Relaxed structures from a DFT study of iPrOH adsorbed on 4H-SiC(0001), with one OH on each top Si atom

They can include metastable forms and reference structures, such as a clean host or a free molecule. Learned potentials proposed many of the starting structures, and made any amorphous part.

A slab (C51H32O13Si48), relaxed in r2SCAN+rVV10 with the first 36 atoms held:
144
Lattice="10.6518 0 0 -5.3259 9.2248 0 0 0 32" pbc="T T F"
H 0 0 5
H 5.326 0 5
H 2.663 1.538 5
H 7.989 1.538 5
H 0 3.075 5
H 5.326 3.075 5
H -2.663 4.613 5
H 2.663 4.613 5
H 0 6.15 5
H 5.326 6.15 5
H -2.663 7.688 5
H 2.663 7.688 5
C 0 0 6.098
C 5.326 0 6.098
C 2.663 1.537 6.098
C 7.989 1.537 6.098
C 0 3.075 6.098
C 5.326 3.075 6.098
C -2.663 4.612 6.098
C 2.663 4.612 6.098
C 0 6.15 6.098
C 5.326 6.15 6.098
C -2.663 7.687 6.098
C 2.663 7.687 6.098
Si 3.551 0 6.729
Si 8.877 0 6.729
Si 0.888 1.537 6.729
Si 6.213 1.537 6.729
Si -1.775 3.075 6.729
Si 3.551 3.075 6.729
Si 0.888 4.612 6.729
Si 6.213 4.612 6.729
Si -1.775 6.15 6.729
Si 3.551 6.15 6.729
Si -4.438 7.687 6.729
Si 0.888 7.687 6.729
C 3.551 0.001 8.617
C 8.877 0.001 8.615
C 0.887 1.538 8.618
C 6.214 1.534 8.617
C -1.775 3.076 8.618
C 3.551 3.075 8.615
C 0.887 4.612 8.618
C 6.215 4.611 8.617
C -1.775 6.151 8.618
C 3.551 6.151 8.615
C -4.437 7.687 8.617
C 0.887 7.685 8.618
Si 0.001 -0.001 9.245
Si 2.663 1.54 9.245
Si 7.989 1.538 9.246
Si -0.001 3.075 9.249
Si 5.326 3.072 9.244
Si -2.661 4.614 9.248
Si 2.663 4.613 9.243
Si -0.001 6.148 9.25
Si 5.326 6.148 9.243
Si -2.661 7.689 9.247
Si 2.663 7.689 9.244
Si 0 9.221 9.249
C 2.663 1.543 11.128
C 7.989 1.539 11.129
C -0.002 3.074 11.135
C 5.327 3.069 11.125
C -2.66 4.616 11.133
C 2.664 4.614 11.123
C 0 6.146 11.135
C 5.326 6.145 11.124
C -2.661 7.691 11.132
C 2.664 7.693 11.125
C -5.325 9.222 11.127
C -0.001 9.217 11.134
Si 1.776 0.007 11.761
Si 7.101 0.005 11.766
Si 4.439 1.531 11.763
Si 9.764 1.532 11.764
Si 1.775 3.082 11.764
Si 7.102 3.079 11.761
Si -0.887 4.61 11.781
Si 4.439 4.605 11.756
Si -3.552 6.155 11.761
Si 1.779 6.155 11.758
Si -0.887 7.678 11.777
Si 4.439 7.682 11.758
C 7.106 3.087 13.647
C 4.447 4.594 13.645
C -3.549 6.166 13.649
C 1.79 6.164 13.637
C 4.446 7.673 13.647
C 1.781 0.02 13.652
C 7.105 0.014 13.66
C 4.443 1.522 13.655
C 9.77 1.523 13.656
C 1.78 3.093 13.656
C -0.881 4.605 13.686
C -0.885 7.669 13.681
Si 2.675 1.56 14.261
Si 8.001 1.556 14.264
Si 0.013 3.057 14.276
Si 5.339 3.057 14.256
Si -2.661 4.629 14.268
Si 2.68 4.634 14.255
Si 0.035 6.138 14.297
Si 5.334 6.131 14.255
Si -2.663 7.704 14.26
Si 2.679 7.702 14.258
Si -5.315 9.207 14.256
Si 0.011 9.21 14.274
O 2.777 1.631 15.912
O 8.111 1.639 15.913
O 0.122 2.953 15.923
O 5.435 2.994 15.908
O -2.667 4.689 15.914
O 2.779 4.717 15.905
O 5.412 6.046 15.909
O 0.31 6.1 15.905
O -2.648 7.797 15.92
O 2.819 7.785 15.905
O -5.21 9.121 15.908
O 0.124 9.167 15.924
H 1.982 2.015 16.317
H 7.309 1.996 16.325
H -0.675 2.569 16.321
H 4.63 2.638 16.316
H 7.114 4.954 16.254
H 1.983 5.139 16.277
H 4.593 5.686 16.29
H 2.003 8.073 16.34
H -3.45 8.242 16.253
H 4.645 8.737 16.309
H -0.69 8.911 16.379
H -0.347 6.229 16.645
H -2.057 6.662 17.366
O -1.275 6.506 17.922
H -1.406 4.447 17.976
C -1.436 5.288 18.677
H 7.055 5.386 18.685
H 0.682 5.23 19.057
C -2.77 5.298 19.395
C -0.254 5.209 19.617
H 7.741 4.373 19.957
H -2.822 6.14 20.09
H -0.288 4.282 20.192
H -0.262 6.052 20.311

A slab (C51H32O13Si48), relaxed in r2SCAN+rVV10 with the first 36 atoms held:
144
Lattice="10.6518 0 0 -5.3259 9.2248 0 0 0 32" pbc="T T F"
H 0 0 5
H 5.326 0 5
H 2.663 1.538 5
H 7.989 1.538 5
H 0 3.075 5
H 5.326 3.075 5
H -2.663 4.613 5
H 2.663 4.613 5
H 0 6.15 5
H 5.326 6.15 5
H -2.663 7.688 5
H 2.663 7.688 5
C 0 0 6.098
C 5.326 0 6.098
C 2.663 1.537 6.098
C 7.989 1.537 6.098
C 0 3.075 6.098
C 5.326 3.075 6.098
C -2.663 4.612 6.098
C 2.663 4.612 6.098
C 0 6.15 6.098
C 5.326 6.15 6.098
C -2.663 7.687 6.098
C 2.663 7.687 6.098
Si 3.551 0 6.729
Si 8.877 0 6.729
Si 0.888 1.537 6.729
Si 6.213 1.537 6.729
Si -1.775 3.075 6.729
Si 3.551 3.075 6.729
Si 0.888 4.612 6.729
Si 6.213 4.612 6.729
Si -1.775 6.15 6.729
Si 3.551 6.15 6.729
Si -4.438 7.687 6.729
Si 0.888 7.687 6.729
C 3.551 0.001 8.615
C 8.877 0.001 8.618
C 0.887 1.537 8.618
C 6.215 1.536 8.617
C -1.775 3.076 8.618
C 3.551 3.076 8.615
C 0.887 4.611 8.618
C 6.215 4.612 8.617
C -1.775 6.151 8.617
C 3.551 6.151 8.615
C -4.439 7.688 8.617
C 0.888 7.684 8.617
Si -0.001 0 9.249
Si 2.663 1.538 9.243
Si 7.991 1.539 9.248
Si -0.001 3.074 9.25
Si 5.326 3.073 9.243
Si -2.661 4.614 9.247
Si 2.663 4.615 9.244
Si -0.001 6.146 9.249
Si 5.326 6.149 9.245
Si -2.663 7.69 9.245
Si 2.663 7.688 9.246
Si 0 9.222 9.244
C 2.664 1.54 11.123
C 7.991 1.542 11.133
C -0.001 3.071 11.136
C 5.326 3.071 11.124
C -2.661 4.617 11.132
C 2.664 4.618 11.125
C -0.002 6.143 11.135
C 5.326 6.147 11.127
C -2.663 7.693 11.128
C 2.663 7.689 11.129
C 0 9.219 11.125
C 5.324 9.224 11.135
Si 1.775 0.007 11.764
Si 7.101 0.004 11.761
Si -0.887 1.535 11.78
Si 4.439 1.53 11.756
Si 1.779 3.08 11.759
Si 7.1 3.081 11.761
Si -0.888 4.604 11.778
Si 4.439 4.607 11.758
Si -3.55 6.158 11.76
Si 1.775 6.155 11.766
Si -0.888 7.681 11.763
Si 4.438 7.683 11.764
C 7.106 0.012 13.647
C 4.446 1.52 13.645
C 1.79 3.09 13.638
C 7.102 3.091 13.649
C 4.446 4.599 13.647
C -3.546 6.171 13.65
C 1.78 0.019 13.655
C -0.881 1.53 13.684
C -0.886 4.594 13.684
C 1.778 6.164 13.66
C -0.883 7.672 13.655
C 4.443 7.674 13.656
Si 2.68 1.559 14.255
Si 7.992 1.555 14.268
Si 0.034 3.061 14.299
Si 5.333 3.056 14.256
Si -2.666 4.63 14.258
Si 2.679 4.627 14.258
Si 0.011 6.136 14.275
Si 5.336 6.133 14.255
Si -2.651 7.711 14.26
Si 2.674 7.706 14.264
Si -5.313 9.208 14.276
Si 0.013 9.208 14.257
O 2.781 1.641 15.904
O 7.998 1.615 15.912
O 0.309 3.019 15.907
O 5.411 2.973 15.909
O -2.667 4.732 15.919
O 2.82 4.71 15.905
O 5.444 6.046 15.907
O 0.129 6.097 15.924
O -2.549 7.781 15.911
O 2.784 7.789 15.913
O -5.2 9.106 15.922
O 0.109 9.147 15.908
H 7.177 5.177 16.239
H 7.133 1.884 16.264
H 1.983 2.057 16.279
H 4.593 2.611 16.29
H 2.004 4.994 16.342
H 4.646 5.664 16.31
H 1.981 8.141 16.326
H -3.345 8.164 16.317
H 4.649 8.744 16.327
H -0.699 8.799 16.317
H -0.686 5.865 16.389
H -0.346 3.145 16.648
H -2.025 3.736 17.327
O -1.276 3.513 17.909
H 9.05 1.484 18.097
H 6.906 2.675 18.534
C 9.041 2.378 18.732
H 0.451 2.171 19.309
C 7.657 2.563 19.322
C -0.528 2.269 19.781
H 7.378 1.7 19.929
H 7.629 3.456 19.951
H -0.695 1.393 20.409
H -0.52 3.158 20.414

A slab (C51H32O13Si48), relaxed in r2SCAN+rVV10 with the first 36 atoms held:
144
Lattice="10.6518 0 0 -5.3259 9.2248 0 0 0 32" pbc="T T F"
H 0 0 5
H 5.326 0 5
H 2.663 1.538 5
H 7.989 1.538 5
H 0 3.075 5
H 5.326 3.075 5
H -2.663 4.613 5
H 2.663 4.613 5
H 0 6.15 5
H 5.326 6.15 5
H -2.663 7.688 5
H 2.663 7.688 5
C 0 0 6.098
C 5.326 0 6.098
C 2.663 1.537 6.098
C 7.989 1.537 6.098
C 0 3.075 6.098
C 5.326 3.075 6.098
C -2.663 4.612 6.098
C 2.663 4.612 6.098
C 0 6.15 6.098
C 5.326 6.15 6.098
C -2.663 7.687 6.098
C 2.663 7.687 6.098
Si 3.551 0 6.729
Si 8.877 0 6.729
Si 0.888 1.537 6.729
Si 6.213 1.537 6.729
Si -1.775 3.075 6.729
Si 3.551 3.075 6.729
Si 0.888 4.612 6.729
Si 6.213 4.612 6.729
Si -1.775 6.15 6.729
Si 3.551 6.15 6.729
Si -4.438 7.687 6.729
Si 0.888 7.687 6.729
C 3.552 0.001 8.617
C 8.876 0.002 8.617
C 0.888 1.537 8.616
C 6.214 1.536 8.618
C -1.776 3.076 8.617
C 3.553 3.076 8.617
C 0.888 4.612 8.615
C 6.214 4.611 8.618
C -1.776 6.149 8.618
C 3.551 6.152 8.616
C -4.437 7.686 8.615
C 0.888 7.686 8.617
Si 2.664 1.539 9.244
Si 7.988 1.54 9.249
Si 0.001 3.075 9.244
Si 5.328 3.073 9.249
Si 2.664 4.615 9.243
Si 0 6.148 9.246
Si 5.327 6.149 9.245
Si -2.662 7.688 9.245
Si 2.663 7.69 9.246
Si -5.325 9.223 9.244
Si 0.001 9.223 9.247
Si 7.988 4.611 9.25
C 2.664 1.542 11.126
C 7.989 1.543 11.134
C 0.001 3.073 11.124
C 5.329 3.07 11.135
C 2.664 4.619 11.124
C 7.987 4.612 11.138
C -0.001 6.145 11.13
C 5.327 6.147 11.127
C -2.661 7.691 11.128
C 2.663 7.693 11.129
C 0.002 9.22 11.131
C 5.327 9.219 11.124
Si 1.776 0.006 11.758
Si 7.104 0.008 11.77
Si -0.883 1.532 11.758
Si 4.439 1.531 11.764
Si 1.777 3.083 11.757
Si 7.101 3.076 11.784
Si -0.887 4.605 11.766
Si 4.438 4.609 11.759
Si -3.55 6.156 11.765
Si 1.775 6.157 11.761
Si -0.886 7.681 11.765
Si 4.438 7.682 11.763
C 1.783 0.015 13.648
C -0.873 1.522 13.636
C 1.784 3.094 13.646
C 4.442 4.603 13.645
C 7.11 0.017 13.663
C 4.442 1.52 13.655
C 7.103 3.082 13.699
C -0.883 4.594 13.659
C -3.544 6.167 13.655
C 1.779 6.167 13.651
C -0.881 7.671 13.659
C 4.443 7.673 13.656
Si 8.023 1.542 14.294
Si 2.671 1.556 14.252
Si 0.016 3.052 14.257
Si 5.32 3.062 14.27
Si -2.652 4.633 14.274
Si 2.674 4.635 14.257
Si 0.013 6.13 14.264
Si 5.338 6.133 14.26
Si -2.65 7.708 14.264
Si 2.674 7.704 14.268
Si -5.311 9.209 14.256
Si 0.015 9.208 14.266
O 8.293 1.544 15.904
O 2.763 1.643 15.906
O 0.11 2.958 15.906
O 5.247 3.027 15.927
O -2.564 4.742 15.924
O 2.764 4.708 15.907
O 0.12 6.05 15.913
O 5.441 6.048 15.911
O -2.562 7.788 15.914
O 2.769 7.754 15.918
O -5.181 9.125 15.903
O 0.135 9.146 15.912
H 4.391 2.658 16.22
H 1.954 2.007 16.302
H -0.667 2.493 16.267
H 1.97 5.098 16.306
H 7.318 5.198 16.3
H -0.677 5.679 16.324
H 4.639 5.68 16.315
H 1.967 8.11 16.332
H -3.362 8.171 16.308
H 4.651 8.827 16.327
H -0.665 8.826 16.354
H 7.625 1.628 16.642
H 6.188 2.551 17.349
O 6.784 2.054 17.944
H 8.329 3.426 17.999
H 6.202 4.627 18.441
C 7.591 2.989 18.685
C 6.721 4.098 19.245
H 8.891 1.39 19.308
C 8.305 2.195 19.756
H 7.326 4.824 19.79
H 5.972 3.686 19.925
H 8.981 2.837 20.322
H 7.583 1.752 20.444

A slab (C51H32O13Si48), relaxed in r2SCAN+rVV10 with the first 36 atoms held:
144
Lattice="10.6518 0 0 -5.3259 9.2248 0 0 0 32" pbc="T T F"
H 0 0 5
H 5.326 0 5
H 2.663 1.538 5
H 7.989 1.538 5
H 0 3.075 5
H 5.326 3.075 5
H -2.663 4.613 5
H 2.663 4.613 5
H 0 6.15 5
H 5.326 6.15 5
H -2.663 7.688 5
H 2.663 7.688 5
C 0 0 6.098
C 5.326 0 6.098
C 2.663 1.537 6.098
C 7.989 1.537 6.098
C 0 3.075 6.098
C 5.326 3.075 6.098
C -2.663 4.612 6.098
C 2.663 4.612 6.098
C 0 6.15 6.098
C 5.326 6.15 6.098
C -2.663 7.687 6.098
C 2.663 7.687 6.098
Si 3.551 0 6.729
Si 8.877 0 6.729
Si 0.888 1.537 6.729
Si 6.213 1.537 6.729
Si -1.775 3.075 6.729
Si 3.551 3.075 6.729
Si 0.888 4.612 6.729
Si 6.213 4.612 6.729
Si -1.775 6.15 6.729
Si 3.551 6.15 6.729
Si -4.438 7.687 6.729
Si 0.888 7.687 6.729
C 3.55 -0.001 8.617
C 8.876 0.003 8.617
C 0.888 1.536 8.615
C 6.214 1.536 8.617
C -1.776 3.077 8.618
C 3.552 3.075 8.617
C 0.888 4.611 8.616
C 6.213 4.611 8.618
C -1.776 6.15 8.618
C 3.552 6.151 8.617
C -4.438 7.686 8.618
C 0.888 7.686 8.615
Si 0 -0.001 9.246
Si 2.663 1.538 9.244
Si 7.988 1.541 9.249
Si 0 3.072 9.244
Si 5.327 3.073 9.248
Si -2.664 4.614 9.25
Si 2.663 4.614 9.243
Si 0 6.149 9.243
Si 5.328 6.148 9.248
Si -2.664 7.687 9.249
Si 2.663 7.69 9.244
Si 0 9.222 9.245
C 2.663 1.54 11.127
C 7.987 1.544 11.135
C 0.001 3.069 11.125
C 5.328 3.07 11.133
C -2.664 4.616 11.136
C 2.663 4.616 11.124
C 0 6.147 11.123
C 5.328 6.145 11.133
C -2.665 7.688 11.134
C 2.663 7.693 11.125
C 0 9.219 11.128
C 5.326 9.222 11.129
Si 1.775 0.004 11.764
Si 7.101 0.006 11.763
Si 4.438 1.529 11.759
Si 9.763 1.532 11.766
Si 1.776 3.08 11.758
Si 7.101 3.083 11.778
Si -0.884 4.607 11.759
Si 4.437 4.607 11.761
Si -3.55 6.152 11.78
Si 1.776 6.157 11.757
Si -0.888 7.679 11.764
Si 4.438 7.683 11.761
C 4.443 1.516 13.649
C 1.783 3.088 13.647
C -0.874 4.597 13.638
C 4.439 4.596 13.65
C 1.783 6.167 13.645
C 4.443 7.675 13.648
C 1.78 0.013 13.656
C 7.106 0.014 13.655
C 9.767 1.523 13.66
C 7.102 3.093 13.685
C -3.544 6.157 13.684
C -0.883 7.668 13.655
Si 2.673 1.553 14.254
Si 8 1.55 14.275
Si 0.016 3.06 14.258
Si 5.323 3.056 14.257
Si -2.629 4.626 14.3
Si 2.67 4.631 14.256
Si 0.017 6.128 14.256
Si 5.33 6.132 14.268
Si -2.65 7.704 14.276
Si 2.676 7.704 14.257
Si -5.315 9.205 14.265
Si 0.011 9.201 14.26
O 2.781 1.641 15.907
O 8.12 1.589 15.924
O 0.157 2.977 15.905
O 5.319 2.952 15.918
O -2.355 4.67 15.908
O 2.747 4.714 15.909
O 0.119 6.047 15.905
O 5.34 6.072 15.912
O -2.536 7.805 15.922
O 2.772 7.765 15.908
O -5.205 9.123 15.913
O 0.113 9.131 15.911
H 4.509 2.508 16.236
H 1.984 2.022 16.31
H -0.659 2.693 16.342
H 1.929 5.075 16.29
H -0.68 5.632 16.281
H 4.476 5.804 16.268
H 1.963 8.11 16.317
H -3.341 8.16 16.33
H -0.682 8.748 16.317
H 4.643 8.773 16.326
H 7.304 1.816 16.39
H 7.641 4.551 16.649
H 5.973 3.916 17.317
O 6.709 4.158 17.909
H 6.317 6.171 18.141
H 4.198 4.906 18.482
C 6.317 5.26 18.751
C 4.922 5.018 19.294
H -2.297 5.508 19.397
C 7.365 5.373 19.836
H 4.903 4.107 19.898
H 4.601 5.855 19.917
H 7.378 4.468 20.447
H -3.497 6.228 20.48

A slab (C51H32O13Si48), relaxed in r2SCAN+rVV10 with the first 36 atoms held:
144
Lattice="10.6518 0 0 -5.3259 9.2248 0 0 0 32" pbc="T T F"
H 0 0 5
H 5.326 0 5
H 2.663 1.538 5
H 7.989 1.538 5
H 0 3.075 5
H 5.326 3.075 5
H -2.663 4.613 5
H 2.663 4.613 5
H 0 6.15 5
H 5.326 6.15 5
H -2.663 7.688 5
H 2.663 7.688 5
C 0 0 6.098
C 5.326 0 6.098
C 2.663 1.537 6.098
C 7.989 1.537 6.098
C 0 3.075 6.098
C 5.326 3.075 6.098
C -2.663 4.612 6.098
C 2.663 4.612 6.098
C 0 6.15 6.098
C 5.326 6.15 6.098
C -2.663 7.687 6.098
C 2.663 7.687 6.098
Si 3.551 0 6.729
Si 8.877 0 6.729
Si 0.888 1.537 6.729
Si 6.213 1.537 6.729
Si -1.775 3.075 6.729
Si 3.551 3.075 6.729
Si 0.888 4.612 6.729
Si 6.213 4.612 6.729
Si -1.775 6.15 6.729
Si 3.551 6.15 6.729
Si -4.438 7.687 6.729
Si 0.888 7.687 6.729
C 3.551 0.001 8.616
C 8.877 0.001 8.618
C 0.887 1.535 8.617
C 6.214 1.537 8.617
C -1.775 3.076 8.617
C 3.552 3.076 8.615
C 0.888 4.61 8.616
C 6.213 4.613 8.618
C -1.775 6.15 8.615
C 3.551 6.151 8.618
C -4.439 7.686 8.617
C 0.889 7.686 8.617
Si 2.663 1.539 9.244
Si 7.99 1.539 9.247
Si 0 3.072 9.246
Si 5.327 3.074 9.246
Si -2.663 4.614 9.246
Si 2.664 4.613 9.245
Si 0 6.147 9.243
Si -2.662 7.688 9.244
Si 2.665 7.689 9.249
Si 0.001 9.223 9.244
Si 5.325 9.222 9.249
Si 5.325 6.151 9.251
C 2.664 1.543 11.124
C 7.991 1.542 11.131
C 0 3.069 11.129
C 5.327 3.072 11.128
C -2.664 4.617 11.129
C 2.664 4.615 11.127
C 0 6.144 11.124
C 5.324 6.15 11.138
C -2.662 7.689 11.124
C 2.665 7.692 11.135
C 0.001 9.22 11.126
C 5.326 9.219 11.134
Si 1.779 0.005 11.758
Si 7.101 0.007 11.763
Si 4.439 1.532 11.758
Si 9.767 1.53 11.77
Si 1.775 3.08 11.763
Si 7.102 3.081 11.765
Si -0.888 4.605 11.761
Si 4.439 4.606 11.765
Si -3.551 6.157 11.766
Si 1.775 6.153 11.759
Si -0.887 7.679 11.757
Si 4.438 7.686 11.784
C 1.789 0.015 13.636
C 4.446 1.523 13.648
C 1.779 6.159 13.645
C -0.88 7.668 13.646
C 7.104 0.017 13.654
C 9.773 1.521 13.663
C 1.779 3.089 13.656
C 7.108 3.091 13.659
C -0.885 4.596 13.651
C 4.444 4.596 13.655
C -3.547 6.168 13.659
C 4.44 7.681 13.699
Si 2.678 1.553 14.256
Si 8.004 1.555 14.266
Si 0.01 3.059 14.268
Si 5.339 3.054 14.264
Si -2.651 4.633 14.264
Si 2.674 4.629 14.26
Si 0.01 6.128 14.256
Si 5.337 6.129 14.274
Si -2.647 7.71 14.257
Si 2.656 7.7 14.269
Si -5.293 9.22 14.294
Si 0.007 9.206 14.252
O 2.808 1.637 15.903
O 8.124 1.616 15.911
O 0.105 3.008 15.918
O 5.427 2.974 15.914
O -2.543 4.713 15.913
O 2.777 4.714 15.911
O 5.425 6.021 15.924
O 0.1 6.054 15.907
O 2.581 7.736 15.926
O -2.553 7.804 15.907
O 0.099 9.119 15.906
O -5.021 9.217 15.905
H 1.722 8.099 16.218
H 1.988 1.934 16.327
H 4.626 2.592 16.308
H -0.697 2.654 16.332
H 1.974 5.08 16.315
H 7.312 5.083 16.324
H 4.655 5.566 16.302
H -0.694 5.666 16.306
H -3.331 8.267 16.268
H -0.711 8.756 16.301
H 7.324 1.935 16.354
H 4.962 9.138 16.643
H 3.512 8.235 17.343
O 4.111 8.724 17.942
H 5.638 7.333 18.017
H 3.487 6.158 18.414
C 4.894 7.775 18.692
C 4 6.675 19.229
H 0.875 0.129 19.348
H 4.586 5.936 19.779
C 5.598 8.554 19.78
H 3.246 7.092 19.9
H -4.397 7.899 20.354
H 4.868 9.002 20.458
